Relaxed surfaces of W2GeAl3 (C2)

Miller indices refer to the conventional cell with roughly a = 4.8 Å, b = 8.4 Å, c = 5.1 Å, beta = 118.5°. A slab's termination, or an adsorbate's site, needn't be the most stable one. Unless it was free, the lattice is the bulk crystal's, which may come from another functional.

A (13-1) slab (15 Al, 5 Ge and 10 W atoms), relaxed in r2SCAN with the first 6 atoms held:
30
Lattice="5.0848 0 0 1.4648 7.6185 0 0 0 24.5528" pbc="T T F"
W 3.878 4.083 12.03
Ge 2.671 6.615 12.019
Al 5.085 1.563 12.06
Al 2.542 1.855 12.508
Al 1.336 4.412 12.534
W 5.214 6.947 12.528
Ge 1.326 6.092 7.359
Al 3.721 1.075 7.491
Al 5.037 3.749 7.598
Al 1.248 1.242 7.722
W 2.5 3.637 7.822
W 3.882 6.292 7.923
W 5.048 0.01 9.666
Ge 3.968 2.507 9.782
Al 2.664 5.212 9.897
W 1.421 2.891 10.084
Al 5.195 5.356 10.092
Al 2.514 0.311 10.171
Ge 5.109 3.09 14.373
W 1.12 0.558 14.528
Al 3.923 5.681 14.469
Al 1.371 5.867 14.69
Al 3.668 0.878 14.815
W 2.581 3.416 14.852
W 5.234 4.716 16.587
Al 1.34 2.221 16.849
W 1.566 7.446 16.796
Ge 4.1 7.147 16.994
Al 3.966 2.423 17.083
Al 2.684 4.888 17.185

A (110) slab (12 Al, 4 Ge and 8 W atoms), relaxed in r2SCAN with the first 10 atoms held:
24
Lattice="4.8283 0 0 -1.206 4.8759 0 0 0 29.6842" pbc="T T F"
Al 2.536 0.826 12.101
W 1.229 3.09 12.476
W 0.123 0.229 13.386
Al 3.633 2.49 13.767
Al 1.345 4.512 14.665
Ge 1.282 1.909 15.02
Al 3.807 3.926 15.925
W 3.706 1.314 16.301
W 1.393 3.329 17.211
Al 1.281 0.714 17.592
Ge 1.192 4.854 7.591
Al 0.085 2.515 8.267
W 3.585 4.799 8.68
W 2.511 1.989 9.492
Al 1.174 4.221 10.032
Al 0.099 1.38 10.827
Ge 3.644 3.656 11.195
Al 3.837 2.793 18.436
Ge 3.72 0.195 18.882
Al 1.52 2.235 19.687
W 0.018 4.357 20.262
W 3.95 1.807 20.964
Al 2.453 4.001 21.529
Al 1.547 1.465 22.149

A (001) slab (12 Al, 4 Ge and 8 W atoms), relaxed in r2SCAN with the first 12 atoms held:
24
Lattice="4.8283 0 0 -2.3515 4.2169 0 0 0 30.2188" pbc="T T F"
Al 3.737 0.715 11.793
W 1.313 2.139 11.793
Ge -1.092 3.551 11.793
W 2.419 0.108 14.004
Al 0.006 1.526 14.004
Al 2.467 2.916 14.004
W 0.107 0.086 16.215
Ge 2.53 1.498 16.215
Al 0.179 2.879 16.215
Al 1.261 0.863 18.426
W -1.139 2.272 18.426
Al 1.276 3.69 18.426
Ge 2.694 1.036 7.111
Al 0.398 2.411 7.25
W -1.989 3.691 7.58
W -1.175 2.183 9.493
Al 1.278 0.834 9.567
Al 1.21 3.574 9.562
Ge -1.132 3.568 20.613
Al 3.795 0.838 20.667
W 1.343 2.233 20.762
W 2.121 0.637 22.594
Al 2.23 3.407 23.048
Al -0.288 1.918 23.074

A (11-1) slab (12 Al, 4 Ge and 8 W atoms), relaxed in r2SCAN with the first 10 atoms held:
24
Lattice="4.8283 0 0 1.2708 4.9234 0 0 0 29.648" pbc="T T F"
Ge 2.488 3.096 12.155
W 1.329 0.77 12.431
W 4.912 3.717 13.423
Al 3.757 1.389 13.697
Al 2.487 4.343 14.702
Al 1.39 2 14.946
Ge 3.694 0.026 15.943
W 3.805 2.623 16.219
W 1.289 0.647 17.211
Al 1.406 3.242 17.485
Al 2.692 3.92 7.51
Ge 4.737 1.235 8.355
W 5.062 3.772 8.691
W 2.395 1.944 9.553
Al 2.614 4.512 10.022
Al 4.841 2.504 10.931
Al 3.752 0.175 11.139
Al 3.687 1.274 18.515
Al 3.879 3.867 18.699
Ge 1.274 1.806 19.655
W 1.503 4.393 20.081
W 3.645 2.61 20.91
Al 2.695 0.212 21.355
Al 1.216 2.537 22.131

A (100) slab (15 Al, 5 Ge and 10 W atoms), relaxed in r2SCAN:
30
Lattice="5.0229 0 0 0 8.3266 0 0 0 23.3519" pbc="T T F"
Al 4.984 2.939 7.197
Ge 4.854 5.911 7.235
Al 2.317 4.496 7.288
Al 2.249 7.522 7.319
W 4.795 0.264 7.442
W 2.547 1.841 7.479
Al 1.302 0.576 9.535
Al 1.305 3.316 9.498
W 3.841 4.297 9.469
W 1.325 6.1 9.483
Al 3.809 7.079 9.489
Ge 3.83 1.466 9.601
W 2.704 0.06 11.676
W 0.193 2.023 11.676
Al 2.704 2.945 11.676
Al 0.193 4.771 11.676
Ge 2.704 5.639 11.676
Al 0.193 7.495 11.676
Al 4.106 0.576 13.817
Ge 1.578 1.466 13.751
Al 4.103 3.316 13.854
W 1.567 4.297 13.883
W 4.084 6.1 13.869
Al 1.6 7.079 13.862
W 0.614 0.264 15.91
W 2.862 1.841 15.873
Al 3.16 7.522 16.033
Al 3.092 4.496 16.064
Ge 0.555 5.911 16.117
Al 0.425 2.939 16.155

A (15-1) slab (21 Al, 7 Ge and 14 W atoms), relaxed in r2SCAN with the first 16 atoms held:
42
Lattice="5.0848 0 0 -0.9485 11.4198 0 0 0 25.5983" pbc="T T F"
Al 1.336 1.7 10.97
W 2.671 3.979 10.955
Al 0.129 4.198 11.515
Ge 1.465 6.46 11.46
W 4.007 6.682 12.025
Al 0.258 8.964 12.022
W 0 0.018 12.506
Al 2.801 9.159 12.521
Ge 3.878 2.499 13.01
Al 2.542 0.237 13.066
W 1.336 2.721 13.576
Al 2.671 5.003 13.573
Al 0.129 5.199 14.071
W 1.465 7.477 14.056
Al 4.007 7.696 14.617
Ge 0.258 9.958 14.561
Al 4.021 9.478 7.668
Al 1.477 9.601 7.846
Al 1.191 0.682 8.197
W 3.737 0.417 8.281
Ge 2.613 2.953 8.347
Al 1.387 5.441 8.931
W 0.056 3.042 9.003
Al 4.009 5.572 9.302
W 0.213 7.968 9.491
Al 2.761 8.013 9.772
Ge 4.212 10.385 10.076
W 1.671 10.697 10.38
Al 3.879 1.562 10.638
W 2.857 10.229 15.086
Al 0.106 1.1 15.254
Al 2.655 1.249 15.367
W 3.897 3.467 15.791
Al 1.37 3.851 16.144
W 0.43 6.449 16.315
Ge 2.991 5.965 16.436
Al 1.757 8.62 16.787
Al -0.71 8.832 17.111
W 0.599 11.227 17.109
Al 3.12 11.097 17.716
W 2.748 2.069 17.779
Ge 0.216 2.142 18.005

A (150) slab (42 Al, 14 Ge and 28 W atoms), relaxed in r2SCAN with the first 32 atoms held:
84
Lattice="5.0229 0 0 1.5467 23.0838 0 0 0 25.6124" pbc="T T F"
Al 5.023 1.032 10.754
Al 5.796 12.573 10.754
Al 4.83 5.752 11.023
Al 5.603 17.294 11.023
W 1.159 3.527 11.238
W 1.933 15.069 11.238
W 0.966 8.258 11.534
W 1.74 19.8 11.534
Ge 2.318 6.031 11.743
Ge 3.092 17.573 11.743
Al 2.126 10.759 12.03
Al 2.899 22.3 12.03
Al 3.478 8.557 12.307
Al 4.251 20.099 12.307
Al 2.511 1.736 12.576
Al 3.285 13.278 12.576
W 4.637 11.053 12.791
W 5.41 22.595 12.791
W 3.671 4.242 13.087
W 4.444 15.784 13.087
Ge 5.023 2.015 13.297
Ge 5.796 13.557 13.297
Al 4.83 6.743 13.583
Al 5.603 18.284 13.583
Al 1.159 4.541 13.86
Al 1.933 16.083 13.86
Al 0.966 9.262 14.129
Al 1.74 20.804 14.129
W 2.318 7.037 14.344
W 3.092 18.579 14.344
W 1.352 0.226 14.64
W 2.126 11.768 14.64
Al 2.166 0.003 7.227
Ge 2.986 11.953 7.336
Al 4.354 14.144 7.827
Al 5.06 20.751 7.842
Al 4.631 9.31 7.876
Al 3.627 2.452 7.953
W 4.654 0.041 8.254
Ge 1.119 2.172 8.348
W 5.563 11.782 8.286
W 1.881 14.213 8.815
W 5.252 4.431 8.922
Al 2.772 5.121 8.878
Al 1.603 18.779 8.914
Al 1.103 7.079 8.952
Al 3.201 16.624 9.014
Al 2.082 9.797 9.331
Al 2.78 21.344 9.366
W 3.633 7.621 9.675
W 4.136 19.095 9.727
W 2.583 0.682 9.921
W 3.289 12.327 9.941
Ge 4.618 10.104 10.31
Ge 5.349 21.525 10.301
Al 4.454 14.754 10.48
Al 3.635 3.196 10.564
Ge 3.497 9.443 14.701
Ge 4.204 21.125 14.749
Al 2.485 2.662 15.086
Al 3.251 14.24 15.066
Al 4.692 12.114 15.378
Al 3.882 0.478 15.468
Al 3.735 5.222 15.518
Al 4.246 16.793 15.766
W 5.79 14.634 16.002
W 4.926 3.003 16.125
W 5.457 19.44 16.14
W 4.796 7.694 16.184
Ge 1.264 5.447 16.533
Al 1.846 21.796 16.787
Al 2.311 8.134 16.923
W 3.147 10.744 16.874
Ge 1.543 17.276 16.872
Al 5.677 10.114 16.998
Al 3 19.496 16.957
Al 1.432 1.127 17.19
W 4.364 21.892 17.262
Al 1.644 12.689 17.444
W 2.783 15.179 17.413
W 2.872 3.546 17.527
Ge 4.162 13.067 17.873
Al 3.95 5.924 17.988
Ge 3.795 1.221 18.138

A (011) slab (18 Al, 6 Ge and 12 W atoms), relaxed in r2SCAN with the first 14 atoms held:
36
Lattice="4.8905 0 0 -2.3813 9.4282 0 0 0 26.7085" pbc="T T F"
Al 2.509 6.902 11.276
Al 3.7 1.715 11.527
W 0.064 5.708 11.91
Al 1.255 0.463 12.192
Ge 2.509 4.494 12.555
W 1.319 8.672 12.84
Al 0.064 3.226 13.229
Al -1.127 7.467 13.48
W 2.509 2.032 13.863
Al 1.319 6.214 14.145
Ge 0.064 0.818 14.508
W -1.127 4.995 14.793
Al 0.128 8.977 15.182
Al 1.319 3.79 15.433
Al -0.373 4.714 7.578
Al 1.143 7.771 8.201
W 2.052 3.393 8.395
Ge -0.286 2.236 8.526
W -1.281 6.826 8.98
Al 2.453 0.89 9.138
Al 1.201 5.532 9.519
W 2.516 9.304 9.918
Al 3.717 4.253 10.201
W 1.265 2.96 10.736
Ge 0.113 8.164 10.653
W 2.588 7.73 15.977
Al 3.758 2.562 16.096
Ge 0.089 6.477 16.466
W 1.313 1.369 16.678
Al 2.642 5.171 17.179
Al 3.807 0.391 17.577
W 0.21 4.054 17.771
Al -0.795 8.57 18.122
W 1.694 7.278 18.284
Ge 2.548 2.957 18.388
Al -0.745 6.163 19.107

A (021) slab (15 Al, 5 Ge and 10 W atoms), relaxed in r2SCAN with the first 10 atoms held:
30
Lattice="4.8905 0 0 0.064 6.0738 0 0 0 28.9439" pbc="T T F"
Al 3.7 2.136 12.4
Ge 2.509 5.098 12.48
Al 1.255 1.164 13.433
Al 0.064 4.114 13.526
W 3.7 0.218 14.438
W 2.509 3.187 14.51
Al 1.319 5.357 15.431
Ge 0.064 2.245 15.511
Al 3.764 4.384 16.464
Al 2.509 1.26 16.557
Al 0.924 0.796 7.293
Al 4.752 3.617 7.461
W 3.486 0.091 8.374
W 2.395 2.597 8.475
Al 1.234 4.984 9.254
Ge 4.899 1.869 9.525
Al 3.643 4.066 10.304
Al 2.398 0.854 10.57
W 1.238 3.104 11.395
W 4.949 6.002 11.478
W 1.339 3.422 17.423
W 0.05 0.313 17.69
Al 3.812 2.593 18.441
Ge 2.546 5.369 18.563
Al 1.474 1.637 19.436
Al 0.259 4.376 19.714
W 3.921 0.563 20.235
W 2.73 3.574 20.612
Al 1.557 5.915 21.339
Ge 0.178 2.537 21.508

A (10-1) slab (15 Al, 5 Ge and 10 W atoms), relaxed in r2SCAN:
30
Lattice="5.0848 0 0 0 8.3266 0 0 0 23.247" pbc="T T F"
Al 2.409 0.576 7.293
Al 0.475 2.623 7.275
Al 2.976 3.555 7.274
Ge 4.947 5.758 7.286
W 4.95 0.08 7.608
W 2.405 6.14 7.583
W 3.864 1.975 9.326
W 1.316 4.267 9.32
Al 3.848 4.792 9.545
Ge 1.313 1.435 9.573
Al 1.112 7.079 9.572
Al 3.659 7.482 9.582
W 2.413 0.071 11.624
Al 4.956 0.666 11.624
Al 2.413 2.83 11.624
Al 4.956 3.432 11.624
Ge 2.413 5.573 11.624
W 4.956 6.172 11.624
Ge 3.513 1.435 13.674
Al 0.978 4.792 13.702
Al 3.715 7.079 13.675
Al 1.167 7.482 13.665
W 0.963 1.975 13.921
W 3.511 4.267 13.927
W 4.961 0.08 15.639
W 2.422 6.14 15.664
Al 2.418 0.576 15.954
Al 4.351 2.623 15.972
Al 1.851 3.555 15.973
Ge 4.964 5.758 15.961

A (11-3) slab (42 Al, 14 Ge and 28 W atoms), relaxed in r2SCAN with the first 32 atoms held:
84
Lattice="4.8283 0 0 -2.0363 22.9665 0 0 0 26.1084" pbc="T T F"
W 0.083 7.806 11.162
W 1.479 19.289 11.162
Al 1.281 2.346 11.279
Al 2.677 13.829 11.279
Al 2.487 9.12 11.71
Al -0.945 20.603 11.71
Al 3.742 3.629 11.815
Al 0.31 15.112 11.815
Ge 0.136 10.394 12.242
Ge 1.532 21.877 12.242
W 1.329 4.937 12.361
W 2.725 16.42 12.361
W 1.164 0.214 12.786
W 2.56 11.698 12.786
Al 3.757 6.237 12.903
Al 0.325 17.72 12.903
Al 3.568 1.528 13.334
Al 0.136 13.012 13.334
Al 1.39 7.52 13.439
Al 2.786 19.003 13.439
Ge 1.217 2.803 13.866
Ge 2.613 14.286 13.866
W 3.805 8.828 13.985
W 0.373 20.312 13.985
W 3.641 4.106 14.41
W 0.208 15.589 14.41
Al 1.406 10.129 14.528
Al 2.802 21.612 14.528
Al 1.217 5.42 14.958
Al 2.613 16.903 14.958
Al -0.961 11.412 15.063
Al 0.435 22.895 15.063
Ge -1.276 15.403 6.732
W 1.098 16.004 7.64
Ge -0.149 22.009 7.696
W 0.737 4.587 7.847
Ge 4.03 2.57 7.948
Al -1.148 17.676 7.908
Al 3.065 6.155 7.981
W 4.321 0.13 8.24
Al 1.697 1.673 8.436
Al 0.601 7.325 8.401
W -0.59 13.03 8.408
Al 1.266 18.733 8.434
Al 1.759 13.843 8.87
W -1.097 20.073 9.161
W 3.075 8.482 9.353
W -0.828 15.257 9.41
W 2.477 4.01 9.478
Al 0.461 9.985 9.486
Al 1.366 21.243 9.625
Al 2.755 11.234 9.98
Al 0.039 5.251 10.115
Al 1.554 16.632 10.071
Al -0.866 22.701 10.217
W 3.649 1.057 10.532
Ge 2.446 6.43 10.641
Ge -0.943 17.982 10.628
W 0.252 12.554 10.708
W 0.119 1.192 15.521
Ge 3.748 6.804 15.501
Ge 0.214 18.192 15.503
W 1.501 12.676 15.612
W 2.577 19.47 16.041
Al 2.659 2.459 16.139
W 1.322 7.966 16.118
Al -0.846 13.998 16.064
Al 3.655 9.332 16.664
Al 0.081 20.845 16.665
Al 1.527 15.15 16.803
Al 0.331 3.555 16.882
W 2.767 4.934 16.928
Ge 1.079 10.482 17.225
W -0.871 16.45 17.177
Ge 2.391 21.95 17.154
W 1.603 0.575 17.494
W 3.227 11.999 17.479
Al 0.379 6.022 17.674
Al 1.567 17.619 17.687
Al 2.88 7.225 18.125
Al -0.794 18.81 18.135
Al 4.027 1.328 18.3
Al 0.922 12.797 18.347
Ge -1.105 14.372 18.594

A (132) slab (24 Al, 8 Ge and 16 W atoms), relaxed in r2SCAN with the first 18 atoms held:
48
Lattice="7.758 0 0 2.3295 8.1067 0 0 0 25.7952" pbc="T T F"
W 0.911 1.858 11.263
Al 1.7 4.545 11.251
Al 2.461 7.268 11.267
W 3.976 1.037 11.672
Ge 4.76 3.73 11.665
Al 5.51 6.465 11.69
Al 6.416 0.994 12.683
Al 7.176 3.717 12.698
W 7.956 6.414 12.695
Ge 1.718 0.179 13.097
Al 2.468 2.914 13.122
W 3.263 5.593 13.104
Al 4.134 0.166 14.13
W 4.914 2.863 14.126
Al 5.703 5.55 14.114
W 7.979 2.042 14.536
Ge 8.763 4.735 14.529
Al 9.513 7.47 14.554
Ge 3.091 6.506 7.274
Al 2.348 1.177 7.479
W 3.181 4.006 7.71
Al 5.622 3.405 8.281
Al 6.116 6.358 8.425
W 4.834 0.782 8.518
Al 9.014 5.56 8.722
W 7.587 0.231 8.807
Ge 8.522 2.863 8.751
W 3.945 5.346 9.712
Al 4.669 8.08 9.797
Al 3.194 2.621 9.852
W 7.024 4.591 10.225
Al 6.217 1.995 10.33
Ge 7.784 7.264 10.315
Al 2.672 1.93 15.494
Al 3.428 4.728 15.49
W 4.197 7.398 15.531
Ge 5.694 1.306 15.936
Al 6.513 3.941 16.024
W 7.235 6.657 16.131
W 1.281 3.703 16.936
Al 0.436 0.954 17.057
Al 2.158 6.407 17.134
W 4.11 3.112 17.317
Ge 5.021 5.608 17.339
Al 3.258 0.479 17.501
W 5.725 0.002 18.052
Al 6.707 2.695 18.316
Al 7.843 5.464 18.476
